Relaxed point defects in Ni2Pd3 (C2/c)

Each is one defect in a periodic cell, named by the atoms that it adds and removes. Nearby atoms may have rearranged, and its site needn't be the most stable one. Unless it was free, the lattice is the bulk crystal's, which may come from another functional.

One Ni vacancy (Ni23Pd36, net moment 31.8 μB), relaxed in r2SCAN:
59
Lattice="-6.9512 -6.6222 0.0106 -13.9024 0 0.0211 -6.0589 0 -8.7607" pbc="T T T"
Ni -13.411 -5.938 -7.653
Ni -11.088 -4.646 -7.658
Pd -22.651 -3.37 -7.658
Pd -13.411 -3.341 -7.653
Pd -11.098 -1.894 -7.68
Pd -18.062 -0.621 -7.674
Pd -13.411 -0.539 -7.653
Ni -22.684 -5.935 -7.648
Ni -18.041 -5.935 -7.638
Ni -15.735 -4.646 -7.649
Pd -18.074 -3.37 -7.628
Pd -20.362 -1.924 -7.643
Pd -15.724 -1.894 -7.626
Pd -8.76 -0.621 -7.633
Pd -16.541 -6.018 -5.451
Pd -11.885 -6.017 -5.461
Pd -14.221 -4.699 -5.484
Pd -9.589 -4.695 -5.494
Pd -16.533 -3.259 -5.455
Pd -11.893 -3.252 -5.473
Pd -7.266 -3.286 -5.473
Ni -18.859 -1.992 -5.462
Ni -14.211 -1.957 -5.459
Ni -9.57 -1.982 -5.471
Ni -16.509 -0.68 -5.458
Ni -11.925 -0.681 -5.467
Ni -7.268 -0.678 -5.467
Pd -21.172 -5.998 -5.442
Pd -18.851 -4.711 -5.443
Ni -15.019 -5.946 -3.275
Ni -10.382 -5.941 -3.273
Ni -17.333 -4.654 -3.262
Ni -12.687 -4.647 -3.269
Ni -8.077 -4.647 -3.277
Pd -19.667 -3.373 -3.252
Pd -14.999 -3.373 -3.273
Pd -10.382 -3.362 -3.273
Pd -17.333 -1.923 -3.262
Pd -12.705 -1.917 -3.281
Pd -8.058 -1.917 -3.265
Pd -10.382 -0.631 -3.273
Pd -5.75 -0.618 -3.305
Ni -19.647 -5.946 -3.249
Pd -15.014 -0.618 -3.24
Pd -18.125 -6.018 -1.074
Pd -13.494 -5.998 -1.083
Pd -8.878 -6.017 -1.085
Pd -15.815 -4.711 -1.082
Pd -11.174 -4.695 -1.052
Pd -6.543 -4.699 -1.061
Pd -13.498 -3.286 -1.073
Pd -8.87 -3.252 -1.073
Pd -4.23 -3.259 -1.091
Ni -15.807 -1.992 -1.063
Ni -11.194 -1.982 -1.075
Ni -6.552 -1.957 -1.087
Ni -13.496 -0.678 -1.079
Ni -8.838 -0.681 -1.079
Ni -4.254 -0.68 -1.088
